Relaxed structures: Mg0.125Zn0.875O/Mg0.25Cd0.25Zn0.5O on Mg0.125Zn0.875O(0001)

Each layer is strained to the substrate's lattice, and an alloy is one quasirandom cell.

Bulk Mg0.25Cd0.25Zn0.5O, strained in its (0001) plane (4 Cd, 4 Mg, 16 O and 8 Zn atoms), relaxed in r2SCAN+rVV10:
32
Lattice="6.458 0 0 -3.229 5.5928 0 0 0 10.9917" pbc="T T T"
O 3.4 3.813 0.417
O 4.971 0.977 0.52
O 1.55 0.856 0.648
O -0.062 3.674 0.914
Mg 0.024 1.82 1.386
Cd 3.264 1.908 1.431
Mg -1.621 4.663 1.41
Cd 1.743 4.665 1.517
O -0.028 1.819 3.391
O -1.684 4.63 3.393
O 3.215 1.861 3.596
O 1.619 4.63 3.665
Zn 1.576 0.888 4.128
Zn -0.063 3.694 4.096
Zn 4.847 0.931 4.205
Zn 3.249 3.713 4.283
O 1.701 0.876 6.066
O 4.731 0.892 6.138
O -0.04 3.841 6.055
O 3.217 3.683 6.24
Zn -1.635 4.676 6.823
Zn 1.586 4.657 6.8
Mg 3.2 1.816 6.869
Cd 0.008 1.873 6.947
O 1.695 4.734 8.768
O -1.705 4.76 8.772
O 3.207 1.872 8.865
O 0.021 1.801 9.078
Mg 3.233 3.76 9.464
Zn 4.809 0.935 9.567
Zn 1.647 0.921 9.665
Cd -0.012 3.844 9.757

A superlattice of the two layers (6 Cd, 10 Mg, 48 O and 32 Zn atoms), relaxed in r2SCAN:
96
Lattice="6.458 0 0 -3.229 5.5928 0 0 0 32.0933" pbc="T T T"
O 1.563 0.894 0.605
O -0.049 3.661 0.592
O 4.831 0.907 0.657
O 3.208 3.695 0.68
Mg -0.024 1.824 1.276
Zn 3.188 1.808 1.267
Zn -1.623 4.633 1.283
Zn 1.557 4.621 1.251
O 3.203 1.829 3.237
O -0.018 1.859 3.226
O -1.618 4.633 3.248
O 1.572 4.624 3.228
Zn 1.578 0.908 3.893
Zn 4.837 0.9 3.869
Mg -0.02 3.701 3.894
Zn 3.204 3.71 3.855
O 4.834 0.905 5.839
O -0.011 3.702 5.843
O 3.216 3.705 5.83
O 1.597 0.908 5.857
Zn -0.019 1.844 6.506
Zn 3.22 1.841 6.482
Zn -1.627 4.63 6.493
Zn 1.603 4.633 6.494
O -0.006 1.842 8.471
O 3.23 1.846 8.451
O -1.618 4.635 8.457
O 1.617 4.64 8.46
Zn 1.62 0.907 9.093
Zn 4.834 0.908 9.114
Zn 0.001 3.713 9.107
Zn 3.228 3.705 9.115
O 1.612 0.93 11.055
O 4.858 0.927 11.08
O 0.009 3.705 11.068
O 3.237 3.717 11.082
Zn 3.228 1.839 11.717
Mg 0.013 1.852 11.692
Zn -1.594 4.664 11.7
Zn 1.611 4.653 11.715
O 0.025 1.897 13.638
O 3.222 1.856 13.687
O -1.575 4.674 13.66
O 1.6 4.656 13.685
Zn 1.591 0.932 14.344
Zn 4.879 0.945 14.275
Mg -0.001 3.726 14.34
Zn 3.25 3.749 14.256
O 5 1.024 16.211
O 3.383 3.826 16.192
O 1.524 0.893 16.319
O -0.079 3.69 16.302
Mg 0.031 1.899 17.017
Mg -1.581 4.684 17.001
Cd 3.257 1.893 17.085
Cd 1.65 4.678 17.105
O 0.014 1.896 19.021
O -1.613 4.677 18.997
O 3.256 1.906 19.258
O 1.655 4.683 19.278
Zn 1.61 0.933 19.732
Zn -0.016 3.754 19.743
Zn 4.895 0.978 19.821
Zn 3.296 3.774 19.865
O 1.729 0.911 21.682
O -0.006 3.883 21.701
O 4.763 0.934 21.765
O 3.251 3.728 21.842
Zn -1.61 4.716 22.437
Zn 1.628 4.698 22.407
Mg 3.226 1.864 22.457
Cd 0.042 1.907 22.56
O -1.697 4.779 24.394
O 1.72 4.751 24.388
O 3.216 1.899 24.465
O 0.03 1.823 24.702
Mg 3.249 3.776 25.079
Zn 4.814 0.956 25.158
Zn 1.66 0.943 25.262
Cd 0.005 3.869 25.354
O 3.394 3.813 27.03
O 4.954 0.978 27.116
O 1.54 0.855 27.251
O -0.078 3.672 27.513
Mg 0.009 1.818 27.956
Cd 3.25 1.904 28.025
Mg -1.628 4.666 28.003
Cd 1.722 4.665 28.1
O -0.04 1.794 29.966
O -1.677 4.622 29.991
O 3.201 1.833 30.205
O 1.586 4.615 30.263
Zn 1.556 0.876 30.727
Zn -0.079 3.655 30.697
Zn 4.839 0.912 30.791
Zn 3.235 3.702 30.823

A superlattice of the two layers (5 Cd, 8 Mg, 48 O and 35 Zn atoms), relaxed in r2SCAN:
96
Lattice="6.458 0 0 -3.229 5.5928 0 0 0 32.0933" pbc="T T T"
O 3.191 1.824 0.547
O -1.626 4.629 0.582
O 1.559 4.622 0.561
O -0.03 1.851 0.832
Zn 3.192 3.702 1.208
Zn 1.611 0.886 1.306
Zn 4.781 0.881 1.282
Mg -0.031 3.733 1.305
O 3.199 3.709 3.198
O 1.595 0.905 3.272
O 4.802 0.904 3.255
O -0.029 3.728 3.256
Zn -0.034 1.852 3.885
Zn 3.201 1.858 3.903
Zn -1.654 4.631 3.911
Zn 1.595 4.634 3.909
O -0.028 1.849 5.866
O 3.203 1.853 5.872
O -1.645 4.641 5.878
O 1.592 4.642 5.876
Zn 1.59 0.916 6.52
Zn 4.815 0.916 6.523
Zn -0.027 3.714 6.527
Zn 3.202 3.711 6.538
O 1.588 0.932 8.49
O 4.837 0.932 8.493
O -0.017 3.707 8.499
O 3.212 3.722 8.504
Zn 3.212 1.846 9.139
Mg -0.015 1.852 9.131
Zn -1.624 4.663 9.136
Zn 1.59 4.662 9.139
O -0.003 1.895 11.088
O 3.225 1.874 11.11
O -1.602 4.67 11.109
O 1.596 4.67 11.111
Zn 3.227 3.754 11.738
Zn 1.595 0.946 11.754
Zn 4.857 0.946 11.752
Mg -0.002 3.739 11.758
O 1.616 0.953 13.726
O 4.858 0.953 13.725
O 0.011 3.749 13.715
O 3.24 3.755 13.708
Zn 0.008 1.893 14.391
Zn 3.238 1.893 14.356
Zn -1.604 4.678 14.377
Zn 1.628 4.678 14.378
O 3.246 1.9 16.324
O -1.614 4.673 16.344
O 1.645 4.675 16.344
O 0.013 1.888 16.367
Zn 1.644 0.948 16.975
Zn 4.843 0.948 16.984
Zn 3.245 3.743 17.033
Zn 0.016 3.766 16.984
O 1.756 0.912 18.924
O 4.747 0.911 18.939
O 0.024 3.881 18.941
O 3.25 3.712 19.026
Zn -1.606 4.7 19.634
Zn 1.651 4.694 19.647
Cd 0.028 1.881 19.744
Mg 3.246 1.861 19.693
O 1.739 4.748 21.625
O -1.682 4.763 21.603
O 3.239 1.894 21.698
O 0.043 1.808 21.897
Mg 3.268 3.77 22.309
Zn 4.834 0.952 22.4
Zn 1.672 0.932 22.468
Cd 0.017 3.848 22.568
O 3.413 3.808 24.256
O 4.975 0.98 24.359
O 1.556 0.856 24.47
O -0.06 3.667 24.738
Mg 0.031 1.817 25.201
Mg -1.611 4.665 25.224
Cd 3.264 1.902 25.261
Cd 1.743 4.658 25.325
O -0.026 1.799 27.224
O -1.678 4.62 27.216
O 3.211 1.847 27.446
O 1.614 4.614 27.488
Zn -0.063 3.677 27.913
Zn 1.573 0.868 27.964
Zn 4.845 0.908 28.029
Zn 3.248 3.709 28.093
O 1.69 0.834 29.921
O -0.054 3.81 29.89
O 4.716 0.854 29.977
O 3.206 3.681 30.069
Mg 3.192 1.813 30.66
Zn -1.642 4.635 30.689
Zn 1.568 4.623 30.651
Cd -0.01 1.837 30.765
